Relaxed point defects in LaN (F-43m)

Each is one defect in a periodic cell, named by the atoms that it adds and removes. Nearby atoms may have rearranged, and its site needn't be the most stable one. Unless it was free, the lattice is the bulk crystal's, which may come from another functional.

One N vacancy (La27N26, charge +3), relaxed in r2SCAN:
53
Lattice="-8.4073 0 8.4073 0 8.4073 8.4073 -8.4073 8.4073 0" pbc="T T T"
La -0.029 2.831 2.829
La -2.802 5.591 2.82
La -5.587 8.39 2.81
N -6.932 7.073 4.142
N -9.75 9.865 4.138
N -4.186 4.213 4.21
La -2.791 2.809 5.601
La -5.581 5.591 5.593
La -0.017 5.591 5.603
La -8.385 8.401 5.605
La -2.801 8.366 5.602
La -5.611 11.182 5.614
N -6.945 4.168 7.045
N -9.804 7.039 7.007
N -4.197 6.994 6.992
N -7.002 9.816 6.986
N -12.667 9.869 7.048
N -9.821 12.626 6.989
La -5.571 2.825 8.371
La -8.394 5.603 8.407
La -2.799 5.591 8.384
La -11.207 8.406 8.421
La -5.601 8.386 8.405
La -0.015 8.39 8.388
La -8.402 11.186 8.405
La -2.807 11.177 8.412
La -5.617 13.995 8.418
N -12.665 12.574 9.748
N -9.752 15.476 9.734
N -7.008 7.001 9.8
N -9.82 9.816 9.805
N -4.195 9.82 9.799
N -7.008 12.638 9.8
N -9.758 4.169 9.855
N -12.663 7.07 9.87
La -5.611 5.606 11.199
La -8.401 8.386 11.207
La -2.799 8.404 11.183
La -11.202 11.175 11.196
La -5.605 11.192 11.205
La -8.388 13.993 11.195
N -9.815 6.996 12.613
N -12.657 9.744 12.564
N -7.008 9.818 12.617
N -15.47 12.576 12.554
N -9.804 12.618 12.591
N -12.617 15.448 12.591
La -5.621 8.399 14.005
La -8.395 11.183 13.995
La -11.207 14.002 14.007
N -9.764 9.747 15.447
N -12.619 12.621 15.417
N -15.484 15.48 15.462

One N vacancy (La27N26, charge +1), relaxed in r2SCAN:
53
Lattice="-8.4073 0 8.4073 0 8.4073 8.4073 -8.4073 8.4073 0" pbc="T T T"
La -2.804 5.595 2.807
La -0.073 2.873 2.876
La -5.544 8.34 2.857
N -4.197 4.213 4.202
N -6.979 7.033 4.182
N -9.795 9.821 4.179
La -5.59 5.594 5.596
La -0.01 5.595 5.602
La -8.396 8.395 5.604
La -2.799 8.382 5.601
La -11.206 11.205 5.601
La -5.605 11.184 5.602
N -6.985 4.205 7.01
N -9.802 7.019 7
N -4.204 7.013 7
N -12.625 9.82 7.015
N -7.004 9.825 6.993
N -9.816 12.623 6.993
La -5.527 2.872 8.327
La -0.062 8.334 8.338
La -8.399 5.597 8.407
La -11.196 8.392 8.412
La -5.601 8.393 8.403
La -8.406 11.195 8.403
La -2.805 11.187 8.405
La -11.203 14.002 8.393
La -5.606 13.995 8.408
N -9.797 4.205 9.818
N -12.625 7.035 9.824
N -7.008 7.019 9.799
N -9.814 9.826 9.805
N -4.199 9.825 9.797
N -12.624 12.613 9.787
N -7.005 12.63 9.8
N -9.794 15.44 9.784
La -5.606 5.599 11.201
La -8.404 8.394 11.206
La -11.203 11.187 11.206
La -5.599 11.194 11.207
La -8.396 13.993 11.2
La -11.213 16.799 11.2
N -9.81 7.013 12.601
N -12.623 9.781 12.591
N -7.007 9.824 12.61
N -15.431 12.615 12.591
N -9.804 12.619 12.601
N -12.615 15.425 12.6
La -8.401 11.184 14.003
La -11.207 13.992 14.01
La -14.013 16.798 14.005
N -9.798 9.784 15.418
N -12.618 12.616 15.408
N -15.436 15.439 15.419

One N vacancy (La27N26, charge -1), relaxed in r2SCAN:
53
Lattice="-8.4073 0 8.4073 0 8.4073 8.4073 -8.4073 8.4073 0" pbc="T T T"
La -0.041 2.822 2.831
La -8.404 5.619 2.798
La -2.815 5.595 2.82
La -5.443 8.3 2.959
N -4.203 4.166 4.196
N -7.02 7.022 4.221
N -9.794 9.826 4.178
La -8.406 2.789 5.616
La -11.206 5.607 5.601
La -5.579 5.595 5.586
La -2.81 8.302 5.59
La -8.395 8.402 5.604
La -11.206 11.196 5.601
La -8.408 13.993 5.609
N -6.981 4.215 7.004
N -9.802 7.023 7.003
N -4.226 6.996 7.044
N -12.627 9.826 7.014
N -6.998 9.832 6.995
N -9.811 12.592 6.999
La -0.147 8.327 8.251
La -11.191 2.79 8.4
La -5.568 2.823 8.357
La -14.009 5.619 8.402
La -8.397 5.578 8.41
La -11.202 8.401 8.409
La -5.6 8.392 8.402
La -8.398 11.198 8.408
La -11.201 13.994 8.401
N -9.804 4.216 9.822
N -12.587 7.023 9.784
N -7.01 7.021 9.799
N -9.813 9.834 9.808
N -4.202 9.832 9.789
N -12.635 12.612 9.796
N -7.008 12.652 9.799
N -9.831 15.438 9.811
La -5.609 5.595 11.199
La -8.407 8.393 11.207
La -2.805 8.406 11.198
La -11.211 11.201 11.215
La -5.608 11.195 11.199
N -9.766 6.996 12.579
N -12.575 9.831 12.641
N -7.017 9.831 12.605
N -15.424 12.613 12.579
N -9.806 12.645 12.606
N -12.616 15.435 12.598
La -5.608 8.406 14.002
La -14.003 11.202 14.003
N -9.857 9.805 15.357
N -12.609 12.645 15.407
N -15.406 15.438 15.381

One N vacancy (La27N26, charge +2, atomic moments summing to 0.3 μB), relaxed in r2SCAN:
53
Lattice="-8.4073 0 8.4073 0 8.4073 8.4073 -8.4073 8.4073 0" pbc="T T T"
La -0.049 2.846 2.849
La -2.799 5.59 2.808
La -5.555 8.35 2.844
N -4.193 4.216 4.205
N -6.963 7.047 4.17
N -9.775 9.845 4.164
La -5.588 5.591 5.6
La -0.009 5.59 5.599
La -8.394 8.394 5.608
La -2.8 8.38 5.6
La -11.207 11.206 5.602
La -5.604 11.186 5.609
N -6.968 4.189 7.031
N -9.804 7.026 7.006
N -4.198 7.008 6.996
N -12.645 9.843 7.031
N -7.005 9.824 6.986
N -9.82 12.627 6.989
La -5.551 2.847 8.349
La -8.394 5.606 8.412
La -2.8 5.591 8.392
La -11.202 8.396 8.416
La -5.602 8.397 8.402
La -0.043 8.352 8.356
La -8.404 11.194 8.402
La -2.808 11.181 8.409
La -5.609 13.988 8.407
N -9.775 4.186 9.834
N -12.641 7.043 9.839
N -7.004 7.018 9.802
N -9.82 9.825 9.803
N -4.195 9.821 9.801
N -12.645 12.594 9.768
N -7.009 12.637 9.8
N -9.78 15.456 9.763
La -5.608 5.601 11.2
La -8.405 8.396 11.205
La -2.802 8.397 11.198
La -11.2 11.186 11.203
La -5.603 11.195 11.203
La -8.397 13.993 11.201
N -9.814 7.007 12.608
N -12.639 9.771 12.577
N -7.007 9.823 12.612
N -15.45 12.593 12.57
N -9.802 12.619 12.599
N -12.619 15.437 12.594
La -5.612 8.394 14.003
La -8.396 11.183 14
La -11.207 14.001 14.005
N -9.781 9.772 15.433
N -12.611 12.619 15.409
N -15.454 15.453 15.434

One La vacancy (La26N27, charge -3), loosely relaxed in r2SCAN:
53
Lattice="-8.4073 0 8.4073 0 8.4073 8.4073 -8.4073 8.4073 0" pbc="T T T"
La -8.399 11.196 2.812
N -4.213 4.239 4.199
N -7.031 7.047 4.231
N -9.806 9.808 4.248
La -5.619 5.611 5.611
La -8.413 8.388 5.614
La -11.204 11.188 5.612
La -5.603 11.188 5.608
La -8.393 13.999 5.622
N -7.017 4.256 7.009
N -9.816 7 7.002
N -4.24 7.039 7.015
N -12.571 9.812 7.013
N -7.004 9.81 7.006
N -9.804 12.573 7.02
La -8.404 5.578 8.41
La -11.208 8.385 8.403
La -5.603 8.38 8.416
La -14.012 11.191 8.423
La -8.41 11.182 8.406
La -2.804 11.188 8.394
La -11.195 14.008 8.431
La -5.628 14.008 8.382
N -9.807 4.255 9.794
N -12.585 7.04 9.785
N -7.005 7.002 9.814
N -9.815 9.812 9.808
N -4.254 9.812 9.796
N -12.601 12.616 9.808
N -7.027 12.575 9.785
N -15.168 10.095 10.065
N -10.054 15.19 10.051
La -11.204 5.605 11.197
La -14.024 8.422 11.196
La -8.404 8.385 11.212
La -11.21 11.185 11.216
La -5.615 11.19 11.203
La -14.003 13.977 11.215
La -8.428 14.003 11.192
La -11.211 16.788 11.209
N -9.801 7.037 12.572
N -12.617 9.818 12.61
N -7.017 9.807 12.564
N -15.413 12.62 12.621
N -9.813 12.621 12.599
N -12.614 15.405 12.61
La -11.199 8.418 14.022
La -8.419 11.193 14.006
La -11.215 13.979 14.012
La -14.012 16.784 14.019
N -10.063 10.09 15.151
N -15.186 15.19 15.165
N -12.625 12.62 15.414

One La vacancy (La26N27, charge -2, atomic moments summing to 0.7 μB), relaxed in r2SCAN:
53
Lattice="-8.4073 0 8.4073 0 8.4073 8.4073 -8.4073 8.4073 0" pbc="T T T"
La -8.409 11.206 2.818
N -4.214 4.23 4.198
N -7.03 7.048 4.226
N -9.805 9.811 4.244
La -5.614 5.609 5.606
La -8.416 8.385 5.611
La -2.802 8.403 5.611
La -11.201 11.192 5.616
La -5.6 11.181 5.61
La -8.399 13.998 5.611
N -7.009 4.253 7.007
N -9.822 6.996 7
N -4.24 7.038 7.019
N -12.577 9.811 7.008
N -7 9.818 6.994
N -9.793 12.581 7.023
La -8.408 5.571 8.408
La -11.211 8.391 8.403
La -5.605 8.389 8.417
La -14.001 11.197 8.414
La -8.409 11.176 8.41
La -2.812 11.199 8.403
La -11.201 13.997 8.419
La -5.62 14.002 8.393
N -9.814 4.254 9.801
N -12.586 7.04 9.786
N -7 6.994 9.811
N -9.821 9.817 9.819
N -4.245 9.812 9.799
N -12.606 12.619 9.811
N -7.036 12.586 9.784
N -15.163 10.105 10.071
N -10.062 15.184 10.051
La -11.206 5.606 11.208
La -14.019 8.411 11.198
La -8.394 8.386 11.21
La -11.213 11.181 11.21
La -5.618 11.19 11.197
La -14.013 13.98 11.215
La -8.426 14.002 11.202
La -11.214 16.793 11.219
N -9.798 7.044 12.576
N -12.616 9.811 12.608
N -7.017 9.812 12.571
N -15.41 12.616 12.624
N -9.816 12.615 12.597
N -12.611 15.398 12.61
La -8.41 11.205 14.004
La -11.206 13.979 14.015
La -14.006 16.788 14.007
N -10.073 10.098 15.144
N -15.179 15.184 15.161
N -12.624 12.621 15.411

One interstitial N atom (La27N28, charge +1, atomic moments summing to 1.4 μB), loosely relaxed in r2SCAN:
55
Lattice="-8.4073 0 8.4073 0 8.4073 8.4073 -8.4073 8.4073 0" pbc="T T T"
La -2.893 5.652 2.855
La -0.295 2.95 3.094
N -6.972 7.078 4.114
N -4.195 4.155 4.212
N -9.881 9.66 4.272
La -5.554 5.652 5.513
La -11.21 11.116 5.605
La -0.047 5.648 5.695
La -8.413 8.271 5.65
La -5.66 11.163 5.679
N -6.893 4.221 6.83
N -12.542 9.659 6.932
N -9.78 6.841 7.037
N -4.173 7.051 6.969
N -7.032 9.719 7.036
N -9.824 12.561 6.988
La -5.312 2.951 8.109
La -8.41 0.074 8.402
La -8.367 5.351 8.446
La -11.164 8.275 8.403
La -5.63 8.279 8.433
La -8.407 11.139 8.409
La -5.636 13.999 8.438
La -11.117 14.053 8.36
La -2.86 11.153 8.466
N -12.435 12.627 9.688
N -7.008 6.803 9.807
N -12.696 7.077 9.84
N -9.778 9.72 9.784
N -4.241 9.72 9.828
N -15.419 10.186 9.794
N -7.008 12.587 9.804
N -9.721 15.485 9.769
N -6.96 3.085 9.854
N -9.984 4.22 9.92
La -8.384 8.277 11.183
La -14.006 8.474 11.213
La -5.608 11.138 11.213
La -11.135 11.165 11.153
La -14.049 13.754 11.172
La -8.375 13.995 11.179
La -11.249 16.677 11.214
N -9.847 7.053 12.642
N -6.992 9.716 12.573
N -12.655 9.875 12.565
N -9.753 12.573 12.562
N -12.645 15.25 12.581
N -15.534 12.627 12.788
La -11.223 8.468 14
La -8.345 11.155 13.953
La -11.208 13.872 14.013
La -14.01 16.683 13.972
N -9.784 9.852 15.436
N -12.66 12.574 15.468
N -15.453 15.485 15.496

One interstitial N atom (La27N28, charge +3), loosely relaxed in r2SCAN:
55
Lattice="-8.4073 0 8.4073 0 8.4073 8.4073 -8.4073 8.4073 0" pbc="T T T"
La -2.793 0.137 2.794
La -5.614 2.868 2.792
N -6.985 7.078 4.144
N -4.187 4.275 4.186
N -9.73 9.938 4.197
La -5.479 10.441 5.53
La -5.629 0.079 5.626
La -2.783 2.862 5.615
La -5.585 5.647 5.582
La -8.477 8.29 5.57
La -8.347 14.122 5.803
N -9.869 6.867 6.936
N -6.986 4.233 6.976
N -4.146 7.072 6.974
N -7.012 9.575 7.011
N -12.592 9.848 6.978
N -9.739 12.667 7.015
La -11.171 8.359 8.338
La -5.57 2.834 8.402
La -8.386 5.514 8.393
La -8.353 11.145 8.358
La -11.156 14.047 8.419
La -5.811 14.132 8.373
La -8.533 0.286 8.535
La -5.562 8.285 8.477
N -12.584 6.9 9.635
N -9.737 9.78 9.739
N -4.209 9.934 9.73
N -9.805 4.073 9.804
N -12.542 12.637 9.801
N -7.034 12.671 9.75
N -9.85 15.547 9.836
N -6.925 6.86 9.865
N -15.402 10.036 9.975
La -13.983 8.292 11.041
La -11.132 11.124 11.136
La -11.179 5.57 11.185
La -8.326 8.349 11.176
La -13.849 13.989 11.219
La -8.429 14.058 11.165
La -16.771 11.326 11.331
N -12.432 9.491 12.432
N -9.818 12.645 12.544
N -9.632 6.889 12.58
N -6.991 9.851 12.585
N -12.566 15.473 12.57
N -14.822 12.627 13.201
La -11.22 13.993 13.871
La -11.032 8.284 13.985
La -8.413 11.244 13.979
N -14.302 13.098 14.34
N -13.178 12.621 14.897
N -9.986 10.029 15.396
N -15.595 15.772 15.582
La -11.331 11.321 16.781

One interstitial N atom (La27N28, charge -1), loosely relaxed in r2SCAN:
55
Lattice="-8.4073 0 8.4073 0 8.4073 8.4073 -8.4073 8.4073 0" pbc="T T T"
La -2.76 2.791 0.048
La -8.42 8.439 0.065
La -5.595 2.789 2.825
La -8.397 5.593 2.825
La -2.794 5.601 2.819
La -11.147 8.445 2.788
La -5.591 8.392 2.819
La -8.383 11.208 2.827
N -4.192 4.221 4.224
N -7 7.028 4.226
N -9.779 9.845 4.244
La -8.396 2.792 5.625
La -5.59 5.593 5.625
La -8.405 8.399 5.629
La -11.204 11.181 5.631
La -8.408 14.061 5.67
N -6.996 4.225 7.022
N -9.824 7.008 7
N -4.203 7.033 7.01
N -12.626 9.787 6.999
N -7.017 9.835 7.031
N -9.815 12.594 7.042
La -8.405 5.603 8.42
La -11.217 8.375 8.409
La -5.6 8.422 8.416
La -13.995 11.182 8.416
La -8.402 11.194 8.435
La -11.198 13.994 8.413
La -5.616 13.991 8.378
N -9.788 4.254 9.837
N -12.624 7.007 9.81
N -7.016 7.063 9.789
N -15.376 9.839 9.842
N -9.814 9.809 9.81
N -4.223 9.844 9.823
N -12.572 12.595 9.792
N -6.996 12.634 9.826
N -9.799 15.391 9.82
La -5.532 5.663 11.196
La -8.398 8.406 11.218
La -11.189 11.197 11.219
N -15.475 12.591 12.532
N -9.819 7.06 12.604
N -12.589 9.83 12.605
N -6.997 9.816 12.632
N -9.81 12.636 12.632
N -12.491 15.552 12.559
N -14.622 13.446 13.383
La -11.2 8.416 14.021
La -11.26 13.995 14.007
La -14.021 16.73 14.005
La -13.965 11.227 14.06
N -9.8 9.839 15.401
N -12.504 12.605 15.535
N -15.466 15.541 15.535

One interstitial N atom (La27N28, charge -3), relaxed in r2SCAN:
55
Lattice="-8.4073 0 8.4073 0 8.4073 8.4073 -8.4073 8.4073 0" pbc="T T T"
La -2.794 2.784 0.032
La -5.609 5.592 0.045
La -2.791 0.012 2.798
La -0.026 2.782 2.801
La -8.364 5.593 2.803
La -2.798 5.575 2.807
La -5.602 8.35 2.805
N -4.202 4.2 4.206
N -6.988 6.997 4.226
N -9.82 9.83 4.213
La -5.61 0.012 5.618
La -8.378 2.786 5.615
La -5.601 5.576 5.609
La -0.038 5.593 5.612
La -8.398 8.393 5.633
La -2.802 8.354 5.61
La -11.204 11.176 5.613
N -6.999 4.232 6.998
N -4.226 6.998 6.988
N -12.604 9.831 6.998
N -9.83 12.602 6.987
N -9.755 7.083 7.061
N -7.054 9.779 7.054
La -5.612 2.781 8.384
La -8.403 5.62 8.412
La -2.794 5.595 8.373
La -11.184 8.39 8.42
La -5.624 8.393 8.405
La -8.404 11.174 8.413
La -8.405 16.796 8.411
N -12.622 12.634 9.603
N -9.816 4.231 9.817
N -12.592 6.995 9.828
N -7.063 7.086 9.752
N -15.417 9.817 9.809
N -9.765 9.78 9.762
N -4.213 9.83 9.818
N -6.986 12.599 9.833
N -9.803 15.43 9.802
La -8.412 8.394 11.192
La -5.599 11.176 11.215
La -11.308 11.3 11.308
La -13.922 13.912 11.302
N -9.829 7 12.591
N -12.615 9.614 12.611
N -6.999 9.833 12.603
N -15.616 12.633 12.603
N -12.612 12.617 12.613
N -9.611 12.633 12.617
N -12.615 15.626 12.608
La -13.915 11.301 13.92
La -11.302 13.912 13.927
N -9.811 9.82 15.411
N -15.423 15.429 15.419
N -12.608 12.631 15.62

One interstitial N atom (La27N28, charge +2, atomic moments summing to 0.6 μB), loosely relaxed in r2SCAN:
55
Lattice="-8.4073 0 8.4073 0 8.4073 8.4073 -8.4073 8.4073 0" pbc="T T T"
La -2.764 0.158 2.758
La -5.604 2.849 2.783
N -4.181 4.255 4.184
N -7.001 7.031 4.157
N -9.703 9.943 4.188
La -5.612 0.082 5.611
La -2.77 2.846 5.608
La -5.586 5.616 5.59
La -8.468 8.29 5.578
La -5.548 10.571 5.562
La -8.322 14.089 5.782
N -9.881 6.886 6.95
N -6.991 4.225 6.985
N -4.153 7.029 6.995
N -7.051 9.555 7.05
N -12.59 9.85 6.98
N -9.739 12.646 7.009
La -5.781 14.092 8.346
La -8.397 5.531 8.395
La -11.195 8.352 8.358
La -8.373 11.13 8.375
La -13.974 11.237 8.407
La -11.151 14.02 8.421
La -8.499 0.235 8.508
La -5.571 8.286 8.47
N -12.602 6.919 9.676
N -4.2 9.943 9.699
N -7.021 12.645 9.747
N -9.799 4.109 9.8
N -9.767 9.769 9.769
N -12.548 12.628 9.81
N -9.83 15.521 9.821
N -6.956 6.882 9.871
N -15.4 10.006 9.945
La -14 8.299 11.086
La -11.176 5.571 11.186
La -8.349 8.347 11.202
La -11.161 11.116 11.168
La -13.832 14.038 11.222
La -8.421 14.027 11.157
La -16.737 11.322 11.317
N -12.482 9.529 12.479
N -9.822 12.637 12.548
N -12.535 15.566 12.533
N -9.671 6.911 12.605
N -6.992 9.855 12.589
N -14.819 12.679 13.106
La -11.233 14.031 13.85
La -11.079 8.302 13.999
La -8.415 11.241 13.98
N -14.326 13.094 14.365
N -13.081 12.645 14.882
N -9.946 9.997 15.4
N -15.559 15.734 15.556
La -11.315 11.322 16.739

One interstitial N atom (La27N28, charge -2, atomic moments summing to 0.8 μB), loosely relaxed in r2SCAN:
55
Lattice="-8.4073 0 8.4073 0 8.4073 8.4073 -8.4073 8.4073 0" pbc="T T T"
La -0.001 0.005 0.003
La -2.806 2.79 0.03
La -5.614 5.599 0.032
La -2.799 0.006 2.804
La -8.377 5.603 2.799
La -2.796 5.578 2.8
La -5.614 8.348 2.795
La -8.425 11.193 2.809
N -4.2 4.209 4.208
N -7.003 6.997 4.222
N -9.823 9.829 4.213
La -5.605 0.005 5.609
La -8.383 2.789 5.602
La -5.608 5.575 5.613
La -0.019 5.603 5.621
La -8.407 8.393 5.623
La -2.787 8.352 5.62
La -11.201 11.186 5.615
N -7.004 4.225 7
N -4.22 6.996 6.996
N -12.603 9.83 6.994
N -7.037 9.784 7.044
N -9.819 12.619 6.998
N -9.755 7.085 7.059
La -5.601 2.788 8.389
La -8.407 5.615 8.414
La -2.791 5.607 8.386
La -11.193 8.388 8.409
La -5.609 8.384 8.415
La -8.406 11.208 8.409
N -12.607 12.636 9.656
N -9.815 4.223 9.817
N -12.599 6.996 9.812
N -7.062 7.088 9.753
N -15.417 9.843 9.805
N -9.776 9.787 9.776
N -4.218 9.83 9.822
N -7.001 12.612 9.819
N -9.803 15.451 9.803
La -8.404 8.387 11.204
La -5.601 11.193 11.213
La -11.289 11.245 11.291
La -13.95 13.927 11.271
N -9.816 6.993 12.599
N -12.616 9.595 12.613
N -6.995 9.831 12.597
N -12.613 12.532 12.615
N -15.563 12.637 12.614
N -9.664 12.637 12.603
N -12.614 15.563 12.608
La -13.937 11.249 13.938
La -11.27 13.925 13.957
N -9.812 9.851 15.412
N -15.421 15.453 15.421
N -12.619 12.635 15.567

One interstitial La atom (La28N27, charge +3), loosely relaxed in r2SCAN:
55
Lattice="-8.4073 0 8.4073 0 8.4073 8.4073 -8.4073 8.4073 0" pbc="T T T"
La -2.733 2.719 0.02
La -5.547 5.525 0.246
La -8.415 11.133 2.747
La -8.386 5.596 2.801
La -2.793 5.575 2.8
La -5.602 8.371 2.792
N -4.201 4.217 4.196
N -7.005 7.026 4.193
N -9.809 9.811 4.175
La -5.574 0.235 5.58
La -8.39 2.781 5.624
La -0.243 5.534 5.555
La -5.598 5.59 5.608
La -8.403 8.389 5.588
La -2.787 8.378 5.613
La -11.206 11.189 5.593
La -10.881 5.632 5.67
La -5.643 10.874 5.658
N -7.017 4.216 7.015
N -4.196 7.032 7.006
N -9.747 7.057 7.043
N -7.04 9.76 7.036
N -12.591 9.866 7.033
N -9.852 12.589 7.029
La -5.616 2.781 8.398
La -8.405 5.582 8.415
La -2.798 5.594 8.39
La -11.201 8.428 8.441
La -5.583 8.394 8.411
La -8.434 11.184 8.439
N -7.047 7.065 9.745
N -15.43 9.737 9.732
N -9.739 15.426 9.735
N -9.801 4.183 9.804
N -12.582 7.037 9.834
N -4.17 9.806 9.812
N -12.637 12.642 9.777
N -9.859 9.876 9.857
N -7.031 12.587 9.85
La -5.664 5.635 10.879
La -8.436 8.43 11.213
La -11.238 11.23 11.246
La -5.584 11.186 11.21
La -11.151 16.797 11.165
N -9.843 7.043 12.582
N -12.634 9.806 12.632
N -7.033 9.867 12.591
N -15.46 12.64 12.577
N -9.781 12.645 12.639
N -12.638 15.466 12.619
La -13.792 13.788 13.797
N -15.154 15.145 15.153
N -9.725 9.733 15.434
N -12.575 12.621 15.461
La -16.728 16.711 16.743

One interstitial La atom (La28N27, charge +2, atomic moments summing to 0.4 μB), loosely relaxed in r2SCAN:
55
Lattice="-8.4073 0 8.4073 0 8.4073 8.4073 -8.4073 8.4073 0" pbc="T T T"
La -5.552 5.545 0.254
La -8.392 5.59 2.805
La -2.783 5.566 2.787
La -5.601 8.379 2.793
La -8.411 11.138 2.762
N -4.194 4.208 4.193
N -7.001 7.019 4.194
N -9.807 9.799 4.18
La -5.573 0.227 5.573
La -8.396 2.78 5.621
La -5.592 5.576 5.597
La -0.249 5.554 5.556
La -8.4 8.389 5.586
La -2.786 8.382 5.616
La -11.195 11.184 5.591
La -10.897 5.628 5.676
La -5.636 10.894 5.653
N -7.014 4.216 7.012
N -4.197 7.02 7
N -9.741 7.06 7.042
N -7.028 9.759 7.029
N -12.59 9.867 7.029
N -9.854 12.591 7.037
La -8.41 5.58 8.42
La -11.205 8.426 8.435
La -5.578 8.389 8.41
La -2.751 11.136 8.427
La -14.022 11.187 8.401
La -8.429 11.185 8.432
La -11.202 14.002 8.399
N -7.048 7.067 9.739
N -15.423 9.743 9.739
N -9.739 15.418 9.743
N -9.793 4.178 9.8
N -12.574 7.052 9.847
N -4.176 9.795 9.811
N -9.852 9.872 9.847
N -12.635 12.636 9.779
N -7.042 12.586 9.853
La -5.667 5.633 10.896
La -8.433 8.427 11.215
La -11.237 11.227 11.239
La -5.581 11.185 11.199
La -11.152 16.791 11.163
N -9.856 7.054 12.574
N -12.633 9.81 12.634
N -7.032 9.87 12.586
N -15.47 12.628 12.583
N -9.79 12.636 12.637
N -12.617 15.468 12.606
La -13.796 13.808 13.797
N -15.167 15.162 15.165
N -9.733 9.742 15.429
N -12.58 12.614 15.47
La -16.73 16.706 16.745

N in place of one La atom (La26N28, charge +2), loosely relaxed in r2SCAN:
54
Lattice="-8.4073 0 8.4073 0 8.4073 8.4073 -8.4073 8.4073 0" pbc="T T T"
La -2.693 2.706 0.033
La -5.521 2.857 2.717
La -5.673 8.366 2.707
N -4.127 4.27 4.147
N -6.984 7.079 4.119
N -9.732 9.818 4.119
La -2.693 2.855 5.536
La -5.532 5.668 5.54
La -5.627 0.131 5.635
La -8.266 2.744 5.643
La -8.388 8.392 5.589
La -5.627 11.169 5.628
La -2.701 8.36 5.689
N -6.92 4.293 6.928
N -12.519 9.895 6.922
N -9.802 7.014 7.017
N -4.121 7.07 7.001
N -7.003 9.81 7.008
N -9.731 12.712 6.986
N -8.033 0.548 7.945
La -5.633 2.751 8.274
La -8.372 5.6 8.381
La -14.075 5.694 8.423
La -11.178 8.422 8.376
La -5.577 8.391 8.406
La -8.383 11.217 8.394
La -11.277 13.908 8.5
N -15.855 9.524 9.051
N -6.971 12.702 9.733
N -9.801 4.145 9.813
N -12.675 7.022 9.788
N -7.023 7.015 9.803
N -9.8 9.82 9.802
N -4.12 9.81 9.751
N -12.814 12.414 9.836
N -10.243 14.944 10.273
La -8.42 2.711 11.102
La -11.168 5.628 11.178
La -8.369 8.421 11.189
La -11.251 11.12 11.256
La -8.476 13.893 11.302
La -14.073 13.951 11.257
La -11.278 16.713 11.295
N -6.914 9.893 12.517
N -12.635 9.686 12.631
N -15.538 12.604 12.64
N -9.793 7.014 12.674
N -9.824 12.407 12.823
N -12.812 15.378 12.813
La -8.414 5.718 14.097
La -11.248 13.953 14.078
N -12.644 12.605 15.534
N -15.871 16.294 15.718
N -9.171 9.54 15.826

N in place of one La atom (La26N28, charge +4), loosely relaxed in r2SCAN:
54
Lattice="-8.4073 0 8.4073 0 8.4073 8.4073 -8.4073 8.4073 0" pbc="T T T"
La -2.734 2.73 0.023
La -5.676 5.693 0.038
La -0.031 2.732 2.725
La -5.534 2.861 2.727
La -5.672 8.354 2.734
N -4.134 4.272 4.134
N -6.975 7.072 4.147
N -9.738 9.838 4.126
La -2.717 2.87 5.541
La -5.526 5.657 5.541
La -5.613 0.13 5.621
La -8.264 2.76 5.622
La -8.387 8.409 5.594
La -5.624 11.177 5.628
La -11.239 5.575 5.677
La -0.03 5.689 5.662
La -2.735 8.362 5.663
N -6.934 4.254 6.934
N -12.548 9.888 6.932
N -9.793 7.022 7.011
N -4.133 7.08 6.983
N -6.997 9.834 6.997
N -9.737 12.702 6.983
N -7.99 0.456 7.968
La -5.609 2.772 8.268
La -8.374 5.613 8.379
La -11.18 8.423 8.38
La -5.586 8.41 8.393
La -8.392 11.218 8.405
La -11.282 13.922 8.468
N -15.847 9.44 9.036
N -4.122 9.835 9.738
N -9.799 4.132 9.785
N -12.676 7.032 9.797
N -7.01 7.024 9.789
N -9.809 9.825 9.81
N -12.808 12.443 9.832
N -6.977 12.697 9.751
N -10.237 14.964 10.257
La -11.169 5.627 11.168
La -5.668 5.576 11.238
La -8.375 8.42 11.182
La -11.236 11.132 11.247
La -8.457 13.915 11.304
La -11.274 16.742 11.287
N -12.638 9.685 12.62
N -6.93 9.882 12.553
N -15.557 12.61 12.637
N -9.802 7.03 12.668
N -9.83 12.435 12.823
N -12.796 15.405 12.794
N -12.655 12.618 15.554
N -9.074 9.408 15.821
N -15.828 16.201 15.819

N in place of one La atom (La26N28, charge -2, atomic moments summing to 1.2 μB), loosely relaxed in r2SCAN:
54
Lattice="-8.4073 0 8.4073 0 8.4073 8.4073 -8.4073 8.4073 0" pbc="T T T"
La -8.357 5.653 2.739
La -2.838 0.042 2.816
La -2.773 5.566 2.832
La -8.369 11.16 2.828
N -4.205 4.201 4.224
N -7.044 7.008 4.211
N -9.855 9.768 4.234
La -8.365 2.887 5.511
La -5.625 5.591 5.605
La -8.432 8.347 5.623
La -11.221 11.169 5.627
La -5.585 11.156 5.645
La -8.367 13.982 5.645
N -6.997 4.252 7.043
N -9.827 6.962 6.994
N -4.283 6.97 7.01
N -12.568 9.784 7.032
N -7.045 9.781 7.029
N -9.849 12.589 7.047
La -2.812 5.606 8.34
La -8.412 5.548 8.424
La -11.19 8.366 8.426
La -5.632 8.358 8.436
La -2.739 11.106 8.402
La -13.98 11.198 8.431
La -8.43 11.171 8.438
La -5.578 13.966 8.418
N -1.711 7.992 8.859
N -9.582 15.589 9.66
N -9.794 4.192 9.817
N -12.538 7.009 9.819
N -7.006 6.973 9.828
N -9.825 9.824 9.844
N -7.054 12.59 9.825
N -12.52 12.694 9.799
N -4.294 9.801 9.87
N -15.073 10.12 10.108
La -13.966 8.404 11.228
La -8.408 8.366 11.233
La -5.629 11.183 11.227
La -14.005 13.952 11.234
La -11.21 11.198 11.251
N -9.788 12.756 12.462
N -12.54 15.392 12.548
N -9.792 7.023 12.628
N -7.011 9.764 12.571
N -15.41 12.588 12.649
N -12.588 9.775 12.663
La -11.21 13.926 14.017
La -13.996 16.766 14.017
La -11.137 8.424 14.095
N -10.052 10.301 14.951
N -15.088 15.125 15.144
N -12.601 12.56 15.472
